Relaxed point defects in Fe7Co (Im-3m)

Each is one defect in a periodic cell, named by the atoms that it adds and removes. Nearby atoms may have rearranged, and its site needn't be the most stable one. Unless it was free, the lattice is the bulk crystal's, which may come from another functional.

One interstitial H atom (Co4Fe28H, net moment 80.9 μB), relaxed in r2SCAN with the lattice free:
33
Lattice="-5.7127 -0.0009 5.7123 0 5.7216 5.7114 -5.7127 0.0009 -5.7123" pbc="T T T"
Fe -5.711 0.004 -2.88
Fe -7.135 1.427 -1.45
Fe -4.288 1.427 -1.45
Fe -5.711 2.858 -0.028
Fe -9.994 1.427 1.408
Fe -7.141 1.425 1.398
Fe -4.282 1.425 1.398
Fe -1.429 1.427 1.408
Fe -7.141 4.297 1.399
Fe -4.282 4.297 1.399
Co -8.571 2.859 2.832
Fe -5.711 2.922 2.804
Co -2.852 2.859 2.832
H -5.711 1.432 3.504
Fe -7.194 1.428 4.288
Fe -4.229 1.428 4.288
Fe -9.993 4.283 4.26
Fe -7.141 4.292 4.262
Fe -4.282 4.292 4.262
Fe -1.43 4.283 4.26
Fe -8.576 2.858 5.693
Fe -5.711 2.858 5.698
Fe -2.847 2.858 5.693
Fe -8.56 5.718 5.691
Co -5.711 5.716 5.685
Fe -2.863 5.718 5.691
Fe -7.143 4.279 7.113
Fe -4.28 4.279 7.113
Fe -5.711 2.849 8.543
Fe -8.573 5.717 8.544
Fe -5.711 5.655 8.521
Fe -2.85 5.717 8.544
Co -5.712 5.712 11.408

One interstitial O atom (Co8Fe56O, net moment 165.3 μB), relaxed in r2SCAN with the lattice free:
65
Lattice="5.7179 5.7783 -5.7179 5.7179 5.7784 5.7178 5.7178 -5.7783 5.7179" pbc="T T T"
Fe 5.72 5.773 -2.863
Fe 8.558 5.8 -2.863
Co 8.557 8.639 -2.863
Fe 4.291 4.332 -1.434
Fe 7.149 4.332 -1.434
Fe 9.976 4.404 -1.393
Fe 9.991 7.221 -1.416
Fe 9.968 10.038 -1.401
Fe 5.72 2.864 -0.025
Fe 8.602 2.873 -0.021
Fe 11.438 2.917 0.008
Co 5.72 5.742 -0.008
Fe 8.562 5.791 0.019
Co 11.438 5.802 0.018
Fe 11.438 8.642 0.017
Fe 4.258 -1.374 1.385
Fe 7.181 -1.374 1.385
Fe 4.273 1.443 1.409
Fe 7.166 1.443 1.409
Fe 10.025 1.436 1.417
Fe 12.85 1.436 1.417
Fe 4.25 4.259 1.394
Fe 7.19 4.259 1.394
Fe 10.012 4.332 1.43
Fe 12.863 4.332 1.43
Fe 7.148 7.221 1.427
Fe 9.999 7.227 1.443
Fe 12.876 7.227 1.443
Fe 10.009 10.11 1.426
Co 2.857 -2.856 2.855
Co 8.583 -2.856 2.855
Fe 5.72 -2.518 2.855
Fe 5.72 0.04 2.855
Fe 8.6 0.021 2.855
Fe 5.72 2.846 2.855
Co 8.6 2.861 2.855
Fe 11.438 2.882 2.855
Fe 5.72 5.403 2.855
Fe 8.59 5.747 2.855
Fe 14.285 5.747 2.855
Fe 11.438 5.782 2.855
Fe 11.438 8.669 2.855
Fe 7.181 -1.374 4.325
Fe 7.166 1.443 4.302
Fe 10.025 1.436 4.294
Fe 12.85 1.436 4.294
Fe 7.19 4.259 4.317
Fe 10.012 4.332 4.281
Fe 12.863 4.332 4.281
Fe 7.148 7.221 4.284
Fe 9.999 7.227 4.268
Fe 12.876 7.227 4.268
Fe 8.556 -2.905 5.697
Fe 8.596 0.012 5.737
Fe 8.602 2.873 5.731
Fe 11.438 2.917 5.703
Fe 14.273 2.873 5.731
Co 5.72 5.742 5.718
Fe 8.562 5.791 5.691
Co 11.438 5.803 5.692
Fe 14.313 5.791 5.691
Fe 10.009 1.443 7.144
Fe 7.149 4.332 7.144
O 11.438 1.443 8.573
Fe 10.009 1.443 10.002

One interstitial B atom (BCo8Fe56, net moment 163.3 μB), relaxed in r2SCAN with the lattice free:
65
Lattice="5.6989 5.6989 -5.7994 5.6989 5.6989 5.7995 5.6989 -5.6989 5.7994" pbc="T T T"
Fe 7.158 4.251 -4.263
Fe 5.701 2.832 -2.873
Fe 7.146 4.264 -1.451
Fe 2.817 0.01 0.011
Co 5.701 0.01 -0.008
Fe 8.585 0.01 0.011
Fe 5.701 2.834 -0.03
Fe 8.577 2.833 -0.015
Fe 11.4 2.824 0.011
Fe 8.575 5.709 -0.03
Fe 11.4 8.593 0.011
Co 11.4 0.01 0.404
Fe 4.275 -1.408 1.44
Fe 7.126 -1.408 1.44
Fe 4.275 1.427 1.441
Fe 7.126 1.427 1.441
Fe 7.159 4.251 1.367
Fe 9.982 4.283 1.441
Fe 9.982 7.134 1.441
Fe 9.942 -1.448 1.536
Fe 9.942 1.467 1.536
Fe 12.857 1.467 1.536
Fe 2.879 0.01 2.926
Fe 5.701 0.01 2.893
Fe 8.523 0.01 2.926
Fe 5.701 2.872 2.863
Co 8.532 2.877 2.9
Fe 11.4 2.886 2.926
Fe 8.537 5.709 2.863
Fe 11.4 5.709 2.893
Fe 11.4 0.01 2.967
Fe 4.297 -1.428 4.345
Fe 7.105 -1.428 4.345
Fe 9.955 -1.435 4.348
Fe 4.297 1.448 4.345
Fe 7.105 1.448 4.345
Fe 9.955 1.454 4.348
Fe 12.844 1.454 4.348
Fe 7.123 4.286 4.32
Fe 9.962 4.305 4.345
Fe 12.838 4.305 4.345
Fe 9.962 7.112 4.345
Fe 12.838 7.112 4.345
Co 11.4 0.01 5.736
Fe 8.524 -2.866 5.785
Co 5.701 0.01 5.792
Fe 8.525 0.01 5.769
Fe 8.524 2.886 5.785
Fe 11.4 2.884 5.769
Fe 14.276 2.886 5.785
Fe 7.118 -1.416 7.24
Fe 9.942 -1.448 7.166
Fe 7.118 1.435 7.24
Fe 9.942 1.467 7.166
Fe 12.857 1.467 7.166
Fe 11.4 0.01 8.348
Co 8.568 -2.822 8.7
Fe 8.564 0.01 8.663
Co 8.568 2.841 8.7
Fe 11.4 2.846 8.663
Co 14.231 2.841 8.7
Fe 9.977 -1.413 10.12
Fe 9.977 1.432 10.12
Fe 12.822 1.432 10.12
B 11.4 0.01 10.192

One interstitial He atom (Co8Fe56He, net moment 164.4 μB), relaxed in r2SCAN with the lattice free:
65
Lattice="5.7262 5.7268 -5.7362 5.7245 5.7268 5.7344 5.7245 -5.7268 5.7344" pbc="T T T"
Fe 7.155 4.295 -4.298
Co 2.867 2.868 -2.863
Fe 5.726 5.727 -2.871
Fe 4.315 1.442 -1.415
Fe 10.001 1.441 -1.42
Fe 7.155 4.291 -1.448
Fe 2.866 0 0.013
Co 5.732 0 0.006
Fe 8.585 0 0.002
Co 11.447 0 0.012
Fe 5.716 2.842 -0.016
Fe 8.6 2.841 -0.021
Fe 11.449 2.865 0.002
Fe 8.599 5.727 -0.04
Fe 11.449 8.588 0.002
Fe 7.161 4.141 1.347
Fe 4.295 -1.43 1.439
Fe 7.157 -1.416 1.435
Fe 10.018 -1.428 1.439
Fe 4.295 1.43 1.439
Fe 7.157 1.416 1.435
Fe 10.018 1.428 1.439
Fe 12.879 1.432 1.436
Fe 4.287 4.287 1.425
Fe 10.024 4.292 1.421
Fe 10.024 7.161 1.421
He 7.17 5.727 2.168
Fe 5.721 -2.857 2.875
Fe 2.863 0 2.863
Fe 5.722 0 2.872
Fe 8.587 0 2.871
Fe 5.721 2.857 2.875
Co 8.591 2.859 2.872
Fe 11.452 2.866 2.86
Fe 11.463 5.727 2.864
Fe 14.299 5.727 2.863
Fe 11.452 8.588 2.86
Fe 8.74 5.727 2.952
Fe 7.152 -4.281 4.338
Fe 4.294 -1.432 4.296
Fe 7.156 -1.428 4.301
Fe 10.017 -1.432 4.296
Fe 4.294 1.432 4.296
Fe 7.156 1.428 4.301
Fe 10.017 1.432 4.296
Fe 12.879 1.436 4.286
Fe 7.152 4.281 4.338
Fe 10.04 4.285 4.319
Fe 12.881 4.3 4.295
Fe 15.726 4.285 4.314
Fe 12.881 7.154 4.295
Fe 8.586 -2.863 5.738
Co 5.727 0 5.733
Fe 8.584 0 5.734
Co 11.436 0 5.708
Fe 8.586 2.863 5.738
Fe 11.441 2.884 5.718
Fe 14.324 2.885 5.714
Fe 12.885 1.586 7.081
Fe 7.155 -1.433 7.162
Fe 7.155 1.433 7.162
Fe 10.012 1.44 7.16
Co 8.582 -2.863 8.597
Co 8.582 2.863 8.597
Fe 11.303 0 8.673

One interstitial Al atom (AlCo8Fe56, net moment 157.1 μB), relaxed in r2SCAN with the lattice free:
65
Lattice="5.7643 5.7839 -5.7643 5.7031 5.7895 5.7087 5.7087 -5.7894 5.7031" pbc="T T T"
Fe 7.181 4.326 -4.313
Co 8.601 2.882 -2.897
Fe 5.802 5.779 -2.902
Fe 8.606 5.772 -2.889
Fe 5.753 2.843 -2.843
Fe 7.163 1.432 -1.456
Fe 10.021 1.444 -1.48
Fe 7.159 4.333 -1.459
Fe 10.035 4.318 -1.476
Fe 10.019 7.235 -1.474
Fe 8.553 2.928 -0.054
Co 11.462 5.796 -0.052
Fe 2.851 -0.007 0.013
Co 5.734 -0.014 0.002
Co 11.426 -0.009 -0.016
Fe 2.915 2.831 0.041
Fe 5.714 2.888 -0.02
Fe 11.429 2.871 -0.019
Fe 8.579 5.771 -0.048
Fe 11.437 8.681 -0.027
Fe 10.099 1.722 1.311
Fe 10.096 9.824 1.314
Fe 4.278 -1.456 1.43
Fe 7.16 -1.451 1.441
Fe 4.283 1.429 1.435
Fe 7.151 1.433 1.422
Fe 12.89 1.444 1.389
Fe 12.886 4.318 1.375
Fe 7.138 4.352 1.412
Fe 10.012 4.372 1.398
Fe 7.134 7.202 1.409
Fe 10.012 7.175 1.398
Fe 12.884 7.235 1.391
Fe 9.278 -0.028 2.133
Fe 5.678 2.928 2.818
Co 8.564 2.917 2.847
Co 14.307 2.882 2.809
Fe 8.561 5.782 2.849
Fe 11.458 5.771 2.831
Fe 14.3 5.772 2.805
Co 8.583 8.625 2.827
Fe 5.659 0.001 2.882
Fe 11.464 2.928 2.858
Fe 7.947 0.104 3.464
Fe 12.867 1.432 4.247
Fe 15.723 4.326 4.229
Fe 7.12 -4.358 4.29
Fe 9.969 -1.451 4.251
Fe 9.988 1.433 4.26
Fe 12.87 4.333 4.252
Fe 7.114 4.375 4.296
Fe 9.998 4.352 4.272
Fe 10.002 7.202 4.276
Al 7.039 -1.716 4.371
Fe 7.012 1.719 4.398
Fe 14.313 5.779 5.608
Co 11.408 -0.014 5.676
Fe 14.253 2.843 5.657
Fe 8.592 2.928 5.732
Fe 11.43 2.888 5.696
Fe 8.528 0.001 5.751
Fe 9.98 -1.456 7.132
Fe 9.975 1.429 7.127
Fe 11.37 2.831 8.496
Fe 11.397 -0.007 8.559

One interstitial Be atom (BeCo8Fe56, net moment 164.2 μB), relaxed in r2SCAN with the lattice free:
65
Lattice="5.712 5.712 -5.8023 5.712 5.712 5.8024 5.712 -5.712 5.8023" pbc="T T T"
Fe 7.194 4.241 -4.257
Fe 5.714 2.833 -2.871
Fe 7.166 4.27 -1.452
Fe 2.803 0.01 -0.001
Fe 8.625 0.01 -0.001
Fe 5.714 2.84 -0.032
Fe 8.586 2.849 -0.014
Fe 8.595 5.722 -0.032
Co 11.426 0.01 0.581
Fe 4.286 -1.406 1.435
Fe 7.142 -1.406 1.435
Fe 4.286 1.425 1.435
Fe 7.142 1.425 1.435
Fe 7.173 4.263 1.362
Fe 10.01 4.294 1.435
Fe 10.01 7.15 1.435
Fe 9.946 -1.471 1.545
Fe 9.946 1.49 1.545
Fe 12.906 1.49 1.545
Fe 2.891 0.01 2.931
Fe 5.714 0.01 2.887
Fe 8.537 0.01 2.931
Fe 5.714 2.882 2.855
Co 8.554 2.881 2.897
Fe 11.426 2.898 2.931
Fe 8.554 5.722 2.855
Fe 11.426 5.722 2.887
Fe 11.426 0.01 2.984
Fe 4.31 -1.429 4.345
Fe 7.118 -1.429 4.345
Fe 9.974 -1.442 4.35
Fe 4.31 1.448 4.346
Fe 7.118 1.448 4.346
Fe 9.974 1.461 4.35
Fe 12.878 1.461 4.35
Fe 7.186 4.25 4.291
Fe 9.987 4.318 4.346
Fe 12.864 4.318 4.346
Fe 9.987 7.125 4.346
Fe 12.864 7.125 4.346
Co 11.426 0.01 5.73
Fe 5.714 -2.902 5.801
Fe 8.553 -2.863 5.788
Co 5.714 0.01 5.791
Fe 8.544 0.01 5.77
Fe 5.714 2.921 5.801
Fe 8.553 2.882 5.788
Fe 11.426 2.891 5.77
Fe 14.298 2.882 5.788
Co 11.426 5.722 5.791
Fe 7.13 -1.418 7.238
Fe 9.967 -1.449 7.165
Fe 7.13 1.438 7.238
Fe 9.967 1.469 7.165
Fe 12.885 1.469 7.165
Fe 11.426 0.01 8.349
Co 8.585 -2.831 8.699
Fe 8.586 0.01 8.657
Fe 11.426 2.849 8.657
Co 8.585 2.85 8.699
Co 14.266 2.85 8.699
Fe 9.954 -1.462 10.093
Fe 9.954 1.482 10.093
Fe 12.898 1.482 10.093
Be 11.426 0.01 10.311

One interstitial F atom (Co8FFe56, net moment 166.3 μB), relaxed in r2SCAN with the lattice free:
65
Lattice="5.7393 5.7726 -5.7393 5.7393 5.7726 5.7393 5.7393 -5.7726 5.7393" pbc="T T T"
Fe 4.311 4.328 -4.304
Fe 7.172 4.328 -4.304
Co 8.603 2.912 -2.873
Fe 5.741 5.768 -2.873
Fe 8.592 5.789 -2.873
Co 8.589 8.631 -2.873
Fe 1.495 1.441 -1.38
Fe 9.988 1.441 -1.38
Fe 4.311 4.328 -1.443
Fe 7.172 4.328 -1.443
Fe 10.007 4.39 -1.389
Fe 10.031 7.214 -1.424
Fe 9.996 10.037 -1.4
Fe 2.861 2.876 -0.007
Fe 5.741 2.866 -0.023
Fe 8.621 2.876 -0.007
Fe 11.48 2.913 0.015
Co 5.741 5.743 -0.011
Fe 8.607 5.779 0.007
Co 11.48 5.797 0.018
Fe 8.6 8.648 0
Fe 11.48 8.639 0.015
Co 11.48 11.515 0.004
Fe 4.268 -1.382 1.381
Fe 7.215 -1.382 1.381
Fe 4.292 1.441 1.417
Fe 7.19 1.441 1.417
Fe 10.061 1.435 1.43
Fe 12.9 1.435 1.43
Fe 4.257 4.265 1.393
Fe 7.226 4.265 1.393
Fe 10.054 4.328 1.44
Fe 12.907 4.328 1.44
Fe 7.234 7.214 1.373
Fe 10.044 7.22 1.446
Fe 12.917 7.22 1.446
Co 8.618 -2.86 2.866
Fe 5.741 -2.451 2.866
Fe 5.741 0.041 2.866
Fe 8.63 0.016 2.866
Fe 5.741 2.841 2.866
Co 8.633 2.858 2.866
Fe 11.48 2.879 2.866
Fe 5.741 5.334 2.866
Fe 8.629 5.742 2.866
Fe 14.332 5.742 2.866
Fe 11.48 5.776 2.866
Fe 11.48 8.659 2.866
Fe 7.19 1.441 4.315
Fe 10.061 1.435 4.302
Fe 12.9 1.435 4.302
Fe 7.226 4.265 4.339
Fe 10.054 4.328 4.292
Fe 12.907 4.328 4.292
Fe 10.044 7.22 4.286
Fe 12.917 7.22 4.286
Fe 7.215 -1.382 4.351
Fe 8.614 0.007 5.746
Fe 8.621 2.876 5.739
Fe 11.48 2.913 5.717
Fe 8.607 5.779 5.725
Co 11.48 5.797 5.714
Fe 14.354 5.779 5.725
Fe 9.988 1.441 7.112
F 11.48 1.441 8.605

One interstitial N atom (Co8Fe56N, net moment 162.2 μB), relaxed in r2SCAN with the lattice free:
65
Lattice="5.702 5.765 -5.702 5.702 5.765 5.7019 5.7019 -5.765 5.702" pbc="T T T"
Fe 5.704 5.761 -2.855
Fe 8.535 5.784 -2.855
Co 8.536 8.624 -2.855
Fe 4.278 4.322 -1.428
Fe 7.13 4.322 -1.428
Fe 9.958 4.388 -1.4
Fe 9.961 7.204 -1.41
Fe 9.951 10.02 -1.407
Fe 5.704 2.859 -0.023
Fe 8.583 2.866 -0.028
Co 5.704 5.732 -0.002
Fe 8.531 5.777 0.025
Co 11.406 5.785 0.015
Fe 11.406 8.624 0.016
Fe 4.256 -1.377 1.393
Fe 7.152 -1.377 1.393
Fe 4.259 1.439 1.403
Fe 7.148 1.439 1.403
Fe 9.997 1.434 1.411
Fe 4.249 4.255 1.399
Fe 7.158 4.255 1.399
Fe 9.982 4.322 1.423
Fe 9.969 7.209 1.438
Fe 9.98 10.087 1.421
Co 2.854 -2.854 2.847
Co 8.553 -2.854 2.847
Fe 5.704 -2.566 2.847
Fe 5.704 0.046 2.847
Fe 8.574 0.019 2.847
Fe 5.704 2.833 2.847
Co 8.574 2.859 2.847
Fe 11.406 2.876 2.847
Fe 5.704 5.444 2.847
Fe 8.558 5.742 2.847
Fe 11.406 5.767 2.847
Fe 11.406 8.648 2.847
Fe 7.152 -1.377 4.302
Fe 7.148 1.439 4.292
Fe 9.997 1.434 4.284
Fe 12.815 1.434 4.284
Fe 7.158 4.255 4.295
Fe 9.982 4.322 4.271
Fe 12.83 4.322 4.271
Fe 9.969 7.209 4.257
Fe 12.842 7.209 4.257
Fe 5.704 -2.864 5.702
Fe 8.526 -2.899 5.674
Fe 8.579 0.012 5.727
Fe 8.583 2.866 5.722
Fe 11.406 2.901 5.695
Fe 14.228 2.866 5.722
Co 5.704 5.732 5.697
Fe 8.531 5.777 5.67
Co 11.406 5.785 5.679
Fe 14.281 5.777 5.67
Fe 7.113 -4.331 7.113
Fe 7.128 -1.443 7.125
Fe 7.14 1.444 7.14
Fe 7.13 4.322 7.123
Fe 10.013 1.439 7.157
Fe 12.798 1.439 7.157
Fe 8.551 -0.023 8.549
N 11.406 1.439 8.549
Fe 10.013 1.439 9.942
Fe 12.798 1.439 9.942

One interstitial Li atom (Co8Fe56Li, net moment 165 μB), relaxed in r2SCAN with the lattice free:
65
Lattice="-5.7352 -5.7352 5.771 5.7288 -5.7367 -5.7791 5.7367 -5.7288 5.779" pbc="T T T"
Fe 5.68 -5.791 -2.879
Fe 4.293 -7.178 -1.515
Fe 7.149 -7.205 -1.452
Fe 4.266 -4.322 -1.452
Fe 2.852 -8.618 -0.348
Fe 8.566 -11.469 0.026
Fe 5.688 -8.633 -0.031
Fe 8.572 -8.626 -0.009
Fe 2.838 -5.783 -0.031
Co 5.688 -5.783 0.002
Fe 0.002 -2.905 0.026
Fe 2.845 -2.898 -0.009
Fe 1.223 -10.247 1.374
Fe 4.379 -10.141 1.39
Fe 7.14 -10.044 1.444
Fe 9.995 -10.047 1.449
Fe 4.295 -7.176 1.407
Fe 7.131 -7.216 1.442
Fe 1.33 -7.092 1.39
Fe 1.427 -4.33 1.444
Fe 4.255 -4.34 1.442
Fe 1.424 -1.476 1.449
Li 2.672 -8.798 1.68
Fe 2.837 -11.457 2.874
Fe 5.712 -11.505 2.879
Fe 8.568 -11.482 2.866
Fe 0.014 -8.634 2.874
Fe 5.668 -8.632 2.891
Co 8.574 -8.627 2.886
Fe -0.034 -5.759 2.879
Fe 2.839 -5.803 2.891
Fe 5.704 -5.767 2.872
Fe -0.011 -2.903 2.866
Co 2.844 -2.897 2.886
Co 2.893 -8.578 3.564
Fe 4.263 -12.937 4.321
Fe 7.116 -12.904 4.257
Fe 7.147 -10.051 4.325
Fe -1.466 -7.207 4.321
Fe 7.148 -7.207 4.328
Fe -1.433 -4.355 4.257
Fe 1.42 -4.324 4.325
Fe 4.264 -4.322 4.328
Fe 1.35 -10.12 4.383
Fe 4.337 -10.135 4.401
Fe 1.336 -7.133 4.401
Fe 4.353 -7.118 4.413
Fe 5.735 -14.365 5.752
Fe 2.834 -11.526 5.794
Co 5.716 -11.505 5.771
Fe -0.055 -8.637 5.794
Co -0.034 -5.755 5.771
Co 5.7 -5.771 5.763
Fe -2.894 -5.736 5.752
Fe 2.837 -8.634 5.85
Fe 4.275 -12.947 7.218
Fe 1.381 -10.09 7.213
Fe 4.291 -10.084 7.216
Fe -1.477 -7.196 7.218
Fe 1.387 -7.18 7.216
Fe 4.285 -7.186 7.221
Fe 2.836 -11.513 8.638
Fe -0.042 -8.635 8.638
Co 2.838 -8.633 8.596
Fe 1.381 -10.089 10.04
